Relaxed structures from a DFT study of interstitial H at the Si core of the Frank partial of vacancy type in SiC (P63mc)

They can include metastable forms and reference structures, such as a clean host or a free molecule. Learned potentials proposed many of the starting structures, and made any amorphous part.

The defect in the perfect supercell (C384HSi384, charge +1), relaxed in r2SCAN:
769
Lattice="15.992 -20.1532 0 15.992 20.1532 0 0 0 12.3107" pbc="T T T"
C 15.997 -18.272 0
Si 17.781 -17.629 0
C 17.77 -15.74 0
Si 15.994 -15.116 0
C 10.662 -13.23 0
C 15.992 -13.231 0
C 21.323 -13.227 0
Si 14.215 -12.597 0
Si 19.547 -12.596 0
C 8.885 -10.703 0
C 14.215 -10.704 0
C 19.546 -10.702 0
Si 10.661 -10.078 0
Si 15.992 -10.078 0
Si 21.323 -10.078 0
C 10.661 -8.19 0
C 15.992 -8.191 0
C 21.322 -8.19 0
Si 7.108 -7.559 0
Si 12.438 -7.559 0
Si 17.768 -7.559 0
Si 23.098 -7.559 0
C 7.108 -5.664 0
C 12.438 -5.664 0
C 17.768 -5.664 0
C 23.098 -5.664 0
Si 5.333 -5.04 0
Si 10.662 -5.04 0
Si 15.991 -5.04 0
Si 21.32 -5.041 0
Si 26.648 -5.045 0
C 5.332 -3.151 0
C 10.662 -3.151 0
C 15.992 -3.152 0
C 21.321 -3.152 0
C 26.649 -3.151 0
Si 3.559 -2.52 0
Si 8.887 -2.52 0
Si 14.215 -2.52 0
Si 19.543 -2.52 0
Si 24.868 -2.522 0
C 3.558 -0.625 0
C 8.886 -0.625 0
C 14.215 -0.625 0
C 19.545 -0.625 0
C 24.878 -0.626 0
C 30.235 -0.578 0.002
Si 0.088 0.001 0.001
Si 5.339 0 0
Si 10.664 -0.001 0
Si 15.992 -0.001 0
Si 21.319 -0.001 0
Si 26.645 0.003 0
C 5.333 1.888 0
C 10.663 1.888 0
C 15.992 1.888 0
C 21.322 1.887 0
C 26.649 1.885 0
Si 7.112 2.519 0
Si 12.44 2.519 0
Si 17.768 2.519 0
Si 23.095 2.52 0
Si 28.415 2.52 0
C 7.109 4.414 0
C 12.439 4.414 0
C 17.769 4.414 0
C 23.099 4.413 0
C 28.432 4.406 0
Si 5.334 5.039 0
Si 10.663 5.037 0
Si 15.992 5.037 0
Si 21.32 5.038 0
Si 26.65 5.038 0
C 10.662 6.927 0
C 15.992 6.927 0
C 21.322 6.926 0
Si 8.885 7.557 0
Si 14.215 7.557 0
Si 19.545 7.557 0
Si 24.875 7.557 0
C 8.885 9.452 0
C 14.215 9.454 0
C 19.546 9.453 0
Si 10.661 10.074 0
Si 15.992 10.075 0
Si 21.323 10.075 0
C 10.661 11.966 0
C 15.991 11.968 0
C 21.323 11.964 0
Si 12.437 12.593 0
Si 17.767 12.597 0
C 12.437 14.494 0
C 17.764 14.499 0
Si 15.987 15.117 0
C 15.978 17.031 0
Si 14.194 17.605 -0.001
Si 15.112 -17.634 1.548
C 15.103 -15.746 1.539
Si 13.327 -15.116 1.54
Si 18.661 -15.114 1.54
C 13.327 -13.231 1.538
C 18.658 -13.228 1.539
Si 11.549 -12.596 1.539
Si 16.882 -12.596 1.539
C 11.55 -10.704 1.539
C 16.88 -10.703 1.539
C 22.211 -10.702 1.539
Si 7.996 -10.078 1.539
Si 13.327 -10.078 1.539
Si 18.657 -10.078 1.539
C 7.996 -8.19 1.539
C 13.327 -8.191 1.539
C 18.657 -8.19 1.539
C 23.987 -8.189 1.539
Si 9.773 -7.559 1.539
Si 15.103 -7.559 1.539
Si 20.433 -7.559 1.539
Si 25.763 -7.56 1.539
C 9.773 -5.664 1.539
C 15.103 -5.664 1.539
C 20.433 -5.664 1.539
C 25.763 -5.663 1.539
Si 7.997 -5.04 1.539
Si 13.327 -5.04 1.539
Si 18.656 -5.04 1.539
Si 23.984 -5.042 1.539
C 2.665 -3.15 1.538
C 7.997 -3.151 1.539
C 13.327 -3.152 1.539
C 18.657 -3.152 1.539
C 23.986 -3.151 1.539
C 29.315 -3.136 1.539
Si 6.223 -2.52 1.539
Si 11.551 -2.52 1.539
Si 16.879 -2.52 1.539
Si 22.206 -2.521 1.539
Si 27.527 -2.53 1.543
C 6.222 -0.625 1.539
C 11.551 -0.625 1.539
C 16.88 -0.625 1.539
C 22.21 -0.626 1.538
C 27.532 -0.633 1.544
Si 2.686 0.001 1.545
Si 8.001 -0.001 1.539
Si 13.328 -0.001 1.539
Si 18.655 -0.001 1.539
Si 23.982 -0.001 1.539
C 2.669 1.888 1.54
C 7.998 1.888 1.539
C 13.327 1.888 1.539
C 18.657 1.888 1.539
C 23.986 1.887 1.539
C 29.317 1.871 1.545
Si 4.45 2.521 1.539
Si 9.776 2.519 1.539
Si 15.104 2.519 1.539
Si 20.431 2.519 1.539
Si 25.757 2.521 1.541
C 4.444 4.414 1.539
C 9.774 4.414 1.539
C 15.104 4.414 1.539
C 20.434 4.414 1.539
C 25.764 4.412 1.539
Si 7.998 5.038 1.539
Si 13.327 5.037 1.539
Si 18.656 5.038 1.539
Si 23.985 5.038 1.539
C 7.997 6.926 1.539
C 13.327 6.927 1.539
C 18.657 6.927 1.539
C 23.988 6.925 1.539
Si 6.22 7.557 1.539
Si 11.55 7.557 1.539
Si 16.88 7.557 1.539
Si 22.21 7.557 1.539
C 11.55 9.453 1.539
C 16.88 9.453 1.538
C 22.211 9.452 1.539
Si 7.996 10.075 1.539
Si 13.327 10.075 1.539
Si 18.657 10.076 1.538
C 13.326 11.967 1.538
C 18.656 11.967 1.538
Si 15.103 12.595 1.539
Si 20.435 12.595 1.539
C 15.102 14.496 1.539
C 20.434 14.491 1.538
Si 13.325 15.109 1.539
Si 18.659 15.113 1.54
Si 16.887 17.632 1.546
C 0.904 -0.627 1.55
Si 29.272 -0.012 1.659
C 15.995 -18.267 3.081
Si 17.777 -17.632 3.08
C 17.77 -15.74 3.078
Si 15.995 -15.115 3.079
C 10.661 -13.228 3.078
C 15.992 -13.23 3.077
C 21.323 -13.227 3.078
Si 14.215 -12.596 3.078
Si 19.547 -12.596 3.078
C 8.884 -10.702 3.078
C 14.215 -10.704 3.077
C 19.546 -10.702 3.078
Si 10.661 -10.078 3.078
Si 15.992 -10.078 3.078
Si 21.323 -10.078 3.078
C 10.662 -8.19 3.078
C 15.992 -8.19 3.078
C 21.322 -8.19 3.078
Si 7.108 -7.559 3.078
Si 12.438 -7.559 3.078
Si 17.768 -7.559 3.078
Si 23.098 -7.56 3.078
C 7.108 -5.664 3.077
C 12.438 -5.664 3.078
C 17.768 -5.664 3.078
C 23.098 -5.664 3.078
Si 5.333 -5.041 3.078
Si 10.662 -5.04 3.078
Si 15.991 -5.04 3.078
Si 21.32 -5.041 3.078
Si 26.649 -5.044 3.079
C 5.332 -3.151 3.077
C 10.662 -3.152 3.078
C 15.992 -3.152 3.078
C 21.321 -3.152 3.078
C 26.649 -3.153 3.08
Si 3.559 -2.521 3.079
Si 8.887 -2.52 3.078
Si 14.215 -2.52 3.078
Si 19.543 -2.52 3.078
Si 24.869 -2.523 3.079
C 3.561 -0.626 3.081
C 8.886 -0.625 3.078
C 14.215 -0.625 3.078
C 19.545 -0.625 3.077
C 24.871 -0.627 3.079
C 30.22 -0.636 3.106
Si 0.015 0.004 3.087
Si 5.34 -0.001 3.079
Si 10.664 -0.001 3.078
Si 15.991 -0.001 3.078
Si 21.319 -0.001 3.078
Si 26.637 0 3.091
C 5.334 1.888 3.078
C 10.663 1.888 3.078
C 15.992 1.888 3.078
C 21.321 1.887 3.078
C 26.651 1.886 3.079
Si 7.112 2.519 3.078
Si 12.44 2.519 3.078
Si 17.768 2.519 3.078
Si 23.095 2.52 3.078
Si 28.422 2.525 3.088
C 7.109 4.414 3.078
C 12.439 4.414 3.078
C 17.769 4.414 3.078
C 23.099 4.413 3.078
C 28.43 4.412 3.078
Si 5.334 5.038 3.078
Si 10.663 5.037 3.078
Si 15.992 5.037 3.078
Si 21.32 5.038 3.078
Si 26.65 5.039 3.078
C 10.662 6.926 3.078
C 15.992 6.927 3.078
C 21.322 6.926 3.078
Si 8.885 7.557 3.078
Si 14.215 7.557 3.078
Si 19.545 7.558 3.077
Si 24.875 7.557 3.078
C 8.885 9.452 3.078
C 14.215 9.453 3.077
C 19.545 9.453 3.077
Si 10.661 10.074 3.078
Si 15.992 10.075 3.077
Si 21.323 10.075 3.077
C 10.661 11.965 3.078
C 15.992 11.966 3.077
C 21.323 11.964 3.077
Si 12.437 12.593 3.077
Si 17.77 12.594 3.078
C 12.437 14.494 3.077
C 17.769 14.491 3.078
Si 15.995 15.11 3.08
C 15.994 17.002 3.079
Si 14.22 17.621 3.09
Si 15.106 -17.632 4.62
C 15.104 -15.741 4.617
Si 13.327 -15.113 4.618
Si 18.661 -15.115 4.617
C 13.326 -13.229 4.616
C 18.658 -13.228 4.616
Si 11.549 -12.595 4.617
Si 16.882 -12.596 4.617
C 11.55 -10.703 4.616
C 16.88 -10.703 4.616
C 22.211 -10.702 4.617
Si 7.996 -10.078 4.616
Si 13.326 -10.078 4.616
Si 18.657 -10.078 4.616
C 7.996 -8.19 4.616
C 13.327 -8.19 4.616
C 18.657 -8.19 4.617
C 23.987 -8.189 4.616
Si 9.773 -7.558 4.616
Si 15.103 -7.559 4.617
Si 20.433 -7.559 4.617
Si 25.763 -7.561 4.617
C 9.773 -5.664 4.616
C 15.103 -5.664 4.617
C 20.433 -5.664 4.616
C 25.763 -5.664 4.617
Si 7.997 -5.04 4.616
Si 13.327 -5.04 4.617
Si 18.656 -5.04 4.616
Si 23.984 -5.042 4.617
C 2.667 -3.151 4.617
C 7.997 -3.152 4.616
C 13.327 -3.152 4.617
C 18.656 -3.151 4.616
C 23.986 -3.152 4.617
C 29.316 -3.155 4.619
Si 6.223 -2.52 4.617
Si 11.551 -2.52 4.616
Si 16.879 -2.52 4.616
Si 22.206 -2.521 4.617
Si 27.538 -2.524 4.619
C 0.894 -0.626 4.619
C 6.223 -0.625 4.617
C 11.551 -0.625 4.616
C 16.88 -0.625 4.616
C 22.208 -0.626 4.617
C 27.541 -0.627 4.618
Si 2.674 0 4.619
Si 8.001 -0.001 4.617
Si 13.328 -0.001 4.616
Si 18.655 -0.001 4.616
Si 23.98 -0.001 4.619
Si 29.314 0.001 4.636
C 2.668 1.887 4.617
C 7.998 1.887 4.617
C 13.327 1.888 4.617
C 18.657 1.888 4.616
C 23.986 1.887 4.617
C 29.319 1.886 4.618
Si 4.448 2.52 4.617
Si 9.776 2.519 4.617
Si 15.104 2.519 4.617
Si 20.431 2.519 4.617
Si 25.758 2.521 4.619
C 4.444 4.413 4.617
C 9.774 4.414 4.617
C 15.104 4.414 4.616
C 20.434 4.414 4.616
C 25.764 4.413 4.617
Si 7.998 5.037 4.617
Si 13.327 5.037 4.616
Si 18.656 5.038 4.616
Si 23.985 5.039 4.617
C 7.997 6.926 4.616
C 13.327 6.927 4.616
C 18.657 6.927 4.616
C 23.988 6.926 4.617
Si 6.22 7.557 4.617
Si 11.55 7.556 4.616
Si 16.88 7.557 4.616
Si 22.21 7.557 4.616
C 11.55 9.452 4.616
C 16.88 9.453 4.616
C 22.211 9.452 4.616
Si 7.996 10.074 4.617
Si 13.326 10.074 4.616
Si 18.657 10.075 4.616
C 13.326 11.966 4.616
C 18.657 11.965 4.616
Si 15.103 12.593 4.617
Si 20.435 12.594 4.617
C 15.103 14.49 4.617
C 20.435 14.49 4.616
Si 13.326 15.108 4.619
Si 18.66 15.112 4.617
Si 16.887 17.631 4.62
C 15.994 -18.267 6.155
Si 17.774 -17.633 6.155
C 17.77 -15.74 6.155
Si 15.995 -15.114 6.155
C 10.661 -13.228 6.155
C 15.992 -13.228 6.155
C 21.323 -13.227 6.155
Si 14.216 -12.595 6.155
Si 19.547 -12.596 6.155
C 8.884 -10.702 6.155
C 14.215 -10.703 6.155
C 19.546 -10.702 6.155
Si 10.661 -10.078 6.155
Si 15.992 -10.078 6.155
Si 21.323 -10.078 6.155
C 10.661 -8.19 6.155
C 15.992 -8.19 6.155
C 21.322 -8.19 6.155
Si 7.108 -7.559 6.155
Si 12.438 -7.559 6.155
Si 17.768 -7.559 6.155
Si 23.098 -7.56 6.155
C 7.108 -5.664 6.155
C 12.438 -5.664 6.155
C 17.768 -5.664 6.155
C 23.098 -5.664 6.155
Si 5.333 -5.041 6.155
Si 10.662 -5.04 6.155
Si 15.991 -5.04 6.155
Si 21.32 -5.041 6.155
Si 26.65 -5.044 6.155
C 5.333 -3.151 6.155
C 10.662 -3.152 6.155
C 15.992 -3.152 6.155
C 21.321 -3.152 6.155
C 26.651 -3.152 6.155
Si 3.559 -2.521 6.155
Si 8.887 -2.52 6.155
Si 14.215 -2.52 6.155
Si 19.543 -2.52 6.155
Si 24.872 -2.522 6.155
C 3.558 -0.626 6.155
C 8.887 -0.625 6.155
C 14.215 -0.625 6.155
C 19.544 -0.625 6.155
C 24.874 -0.626 6.155
C 30.212 -0.629 6.156
Si 0.007 0 6.155
Si 5.337 -0.001 6.155
Si 10.664 -0.001 6.155
Si 15.992 -0.001 6.155
Si 21.318 -0.001 6.155
Si 26.646 -0.001 6.155
C 5.333 1.887 6.155
C 10.663 1.888 6.155
C 15.992 1.888 6.155
C 21.321 1.887 6.155
C 26.652 1.887 6.155
Si 7.112 2.519 6.155
Si 12.44 2.519 6.155
Si 17.768 2.519 6.155
Si 23.095 2.52 6.155
Si 28.426 2.523 6.155
C 7.109 4.414 6.155
C 12.439 4.414 6.155
C 17.769 4.414 6.155
C 23.099 4.413 6.155
C 28.43 4.413 6.155
Si 5.333 5.038 6.155
Si 10.663 5.037 6.155
Si 15.992 5.037 6.155
Si 21.32 5.038 6.155
Si 26.651 5.04 6.155
C 10.662 6.926 6.155
C 15.992 6.927 6.155
C 21.322 6.926 6.155
Si 8.885 7.557 6.155
Si 14.215 7.557 6.155
Si 19.545 7.557 6.155
Si 24.875 7.558 6.155
C 8.884 9.452 6.155
C 14.215 9.453 6.155
C 19.546 9.452 6.155
Si 10.661 10.074 6.155
Si 15.992 10.074 6.155
Si 21.323 10.075 6.155
C 10.661 11.964 6.155
C 15.992 11.965 6.155
C 21.323 11.964 6.155
Si 12.436 12.592 6.155
Si 17.77 12.593 6.155
C 12.436 14.488 6.155
C 17.769 14.49 6.155
Si 15.994 15.11 6.155
C 15.993 17.002 6.155
Si 14.217 17.628 6.155
Si 15.106 -17.632 7.691
C 15.104 -15.741 7.694
Si 13.327 -15.113 7.693
Si 18.661 -15.115 7.694
C 13.326 -13.229 7.694
C 18.658 -13.228 7.694
Si 11.549 -12.595 7.694
Si 16.882 -12.596 7.694
C 11.55 -10.703 7.694
C 16.88 -10.703 7.694
C 22.211 -10.702 7.694
Si 7.996 -10.078 7.694
Si 13.326 -10.078 7.694
Si 18.657 -10.078 7.694
C 7.996 -8.19 7.694
C 13.327 -8.19 7.694
C 18.657 -8.19 7.694
C 23.987 -8.189 7.694
Si 9.773 -7.559 7.694
Si 15.103 -7.559 7.694
Si 20.433 -7.559 7.694
Si 25.763 -7.561 7.694
C 9.773 -5.664 7.694
C 15.103 -5.664 7.694
C 20.433 -5.664 7.694
C 25.763 -5.664 7.694
Si 7.997 -5.04 7.694
Si 13.327 -5.04 7.694
Si 18.656 -5.04 7.694
Si 23.984 -5.042 7.694
C 2.667 -3.151 7.694
C 7.997 -3.151 7.694
C 13.327 -3.152 7.694
C 18.656 -3.152 7.694
C 23.985 -3.152 7.693
C 29.316 -3.155 7.692
Si 6.223 -2.52 7.694
Si 11.551 -2.52 7.694
Si 16.879 -2.52 7.694
Si 22.206 -2.521 7.694
Si 27.538 -2.524 7.692
C 0.894 -0.626 7.692
C 6.223 -0.625 7.693
C 11.551 -0.625 7.694
C 16.88 -0.625 7.694
C 22.208 -0.626 7.694
C 27.541 -0.627 7.692
Si 2.674 0 7.692
Si 8.001 -0.001 7.694
Si 13.328 -0.001 7.694
Si 18.655 -0.001 7.694
Si 23.98 -0.001 7.692
Si 29.314 0.001 7.674
C 2.668 1.887 7.693
C 7.998 1.887 7.694
C 13.327 1.888 7.694
C 18.657 1.888 7.694
C 23.986 1.887 7.694
C 29.319 1.886 7.692
Si 4.448 2.52 7.694
Si 9.776 2.519 7.694
Si 15.104 2.519 7.694
Si 20.431 2.519 7.694
Si 25.758 2.521 7.692
C 4.444 4.413 7.694
C 9.774 4.414 7.694
C 15.104 4.414 7.694
C 20.434 4.414 7.694
C 25.764 4.413 7.694
Si 7.998 5.037 7.694
Si 13.327 5.037 7.694
Si 18.656 5.038 7.694
Si 23.985 5.039 7.694
C 7.997 6.926 7.694
C 13.327 6.927 7.694
C 18.657 6.927 7.694
C 23.988 6.926 7.694
Si 6.22 7.557 7.694
Si 11.55 7.556 7.694
Si 16.88 7.557 7.694
Si 22.21 7.557 7.694
C 11.55 9.452 7.694
C 16.88 9.453 7.694
C 22.211 9.452 7.694
Si 7.996 10.074 7.694
Si 13.326 10.074 7.694
Si 18.657 10.075 7.694
C 13.326 11.966 7.695
C 18.657 11.965 7.694
Si 15.103 12.593 7.694
Si 20.435 12.594 7.694
C 15.103 14.49 7.694
C 20.435 14.49 7.694
Si 13.326 15.107 7.692
Si 18.66 15.112 7.693
Si 16.887 17.631 7.691
C 15.995 -18.267 9.229
Si 17.777 -17.632 9.231
C 17.77 -15.741 9.233
Si 15.995 -15.115 9.232
C 10.661 -13.229 9.233
C 15.992 -13.23 9.233
C 21.323 -13.227 9.233
Si 14.215 -12.596 9.233
Si 19.547 -12.596 9.233
C 8.884 -10.702 9.233
C 14.215 -10.704 9.233
C 19.546 -10.702 9.233
Si 10.661 -10.078 9.233
Si 15.992 -10.078 9.233
Si 21.323 -10.078 9.233
C 10.662 -8.19 9.233
C 15.992 -8.19 9.233
C 21.322 -8.19 9.233
Si 7.108 -7.559 9.233
Si 12.438 -7.559 9.233
Si 17.768 -7.559 9.233
Si 23.098 -7.56 9.233
C 7.108 -5.664 9.233
C 12.438 -5.664 9.233
C 17.768 -5.664 9.233
C 23.098 -5.664 9.233
Si 5.333 -5.041 9.233
Si 10.662 -5.04 9.233
Si 15.991 -5.04 9.233
Si 21.32 -5.041 9.233
Si 26.649 -5.044 9.232
C 5.332 -3.151 9.233
C 10.662 -3.152 9.233
C 15.992 -3.152 9.233
C 21.321 -3.152 9.233
C 26.649 -3.153 9.23
Si 3.559 -2.521 9.232
Si 8.887 -2.52 9.233
Si 14.215 -2.52 9.233
Si 19.543 -2.52 9.233
Si 24.869 -2.523 9.231
C 3.561 -0.626 9.23
C 8.886 -0.625 9.233
C 14.215 -0.625 9.233
C 19.545 -0.625 9.233
C 24.871 -0.627 9.232
C 30.22 -0.637 9.205
Si 0.015 0.004 9.224
Si 5.339 0 9.232
Si 10.664 -0.001 9.233
Si 15.991 -0.001 9.233
Si 21.319 -0.001 9.233
Si 26.636 0 9.22
C 5.334 1.888 9.233
C 10.663 1.888 9.233
C 15.992 1.888 9.233
C 21.321 1.887 9.233
C 26.651 1.886 9.232
Si 7.112 2.519 9.233
Si 12.44 2.519 9.233
Si 17.768 2.519 9.233
Si 23.095 2.52 9.232
Si 28.422 2.525 9.223
C 7.109 4.414 9.233
C 12.439 4.414 9.233
C 17.769 4.414 9.233
C 23.099 4.413 9.233
C 28.43 4.412 9.233
Si 5.334 5.038 9.233
Si 10.663 5.037 9.233
Si 15.992 5.037 9.233
Si 21.32 5.038 9.233
Si 26.65 5.039 9.233
C 10.662 6.926 9.233
C 15.992 6.927 9.233
C 21.322 6.926 9.233
Si 8.885 7.557 9.233
Si 14.215 7.557 9.233
Si 19.545 7.558 9.233
Si 24.875 7.557 9.233
C 8.885 9.452 9.233
C 14.215 9.453 9.233
C 19.545 9.453 9.233
Si 10.661 10.074 9.233
Si 15.992 10.075 9.233
Si 21.323 10.075 9.233
C 10.661 11.965 9.233
C 15.992 11.966 9.233
C 21.323 11.964 9.233
Si 12.437 12.593 9.233
Si 17.77 12.594 9.233
C 12.437 14.494 9.234
C 17.769 14.491 9.233
Si 15.995 15.11 9.23
C 15.994 17.002 9.231
Si 14.22 17.62 9.22
Si 29.269 -0.012 10.649
Si 15.112 -17.634 10.763
C 15.103 -15.746 10.772
Si 13.327 -15.116 10.771
Si 18.661 -15.114 10.771
C 13.327 -13.231 10.772
C 18.658 -13.228 10.772
Si 11.549 -12.596 10.772
Si 16.882 -12.596 10.772
C 11.55 -10.704 10.772
C 16.88 -10.703 10.772
C 22.211 -10.702 10.772
Si 7.996 -10.078 10.772
Si 13.327 -10.078 10.772
Si 18.657 -10.078 10.772
C 7.996 -8.19 10.772
C 13.327 -8.191 10.772
C 18.657 -8.19 10.772
C 23.987 -8.189 10.772
Si 9.773 -7.559 10.772
Si 15.103 -7.559 10.772
Si 20.433 -7.559 10.772
Si 25.763 -7.56 10.772
C 9.773 -5.664 10.772
C 15.103 -5.664 10.772
C 20.433 -5.664 10.772
C 25.763 -5.663 10.771
Si 7.997 -5.04 10.772
Si 13.327 -5.04 10.772
Si 18.656 -5.04 10.772
Si 23.984 -5.042 10.772
C 2.665 -3.15 10.772
C 7.997 -3.151 10.772
C 13.327 -3.152 10.772
C 18.656 -3.152 10.772
C 23.986 -3.151 10.772
C 29.315 -3.137 10.771
Si 6.223 -2.52 10.772
Si 11.551 -2.52 10.772
Si 16.879 -2.52 10.772
Si 22.206 -2.521 10.772
Si 27.526 -2.53 10.767
C 0.903 -0.627 10.761
C 6.222 -0.625 10.771
C 11.551 -0.625 10.772
C 16.88 -0.625 10.772
C 22.21 -0.626 10.772
C 27.531 -0.633 10.766
Si 2.686 0.001 10.766
Si 8.001 -0.001 10.772
Si 13.328 -0.001 10.772
Si 18.655 -0.001 10.772
Si 23.982 -0.001 10.772
C 2.669 1.888 10.771
C 7.998 1.888 10.772
C 13.327 1.888 10.772
C 18.657 1.888 10.772
C 23.986 1.887 10.772
C 29.317 1.871 10.766
Si 4.45 2.521 10.771
Si 9.776 2.519 10.772
Si 15.104 2.519 10.772
Si 20.431 2.519 10.772
Si 25.757 2.521 10.77
C 4.444 4.414 10.772
C 9.774 4.414 10.772
C 15.104 4.414 10.772
C 20.434 4.414 10.772
C 25.764 4.412 10.772
Si 7.998 5.038 10.772
Si 13.327 5.037 10.772
Si 18.656 5.038 10.772
Si 23.985 5.038 10.772
C 7.997 6.926 10.772
C 13.327 6.927 10.772
C 18.657 6.927 10.772
C 23.988 6.925 10.772
Si 6.22 7.557 10.772
Si 11.55 7.557 10.772
Si 16.88 7.557 10.772
Si 22.21 7.557 10.772
C 11.55 9.453 10.772
C 16.88 9.453 10.772
C 22.211 9.452 10.772
Si 7.996 10.075 10.772
Si 13.326 10.075 10.772
Si 18.657 10.076 10.772
C 13.326 11.967 10.772
C 18.656 11.967 10.773
Si 15.103 12.594 10.772
Si 20.435 12.595 10.772
C 15.102 14.496 10.772
C 20.434 14.491 10.772
Si 13.325 15.109 10.772
Si 18.659 15.113 10.771
Si 16.887 17.633 10.764
H 29.954 0.497 12.299
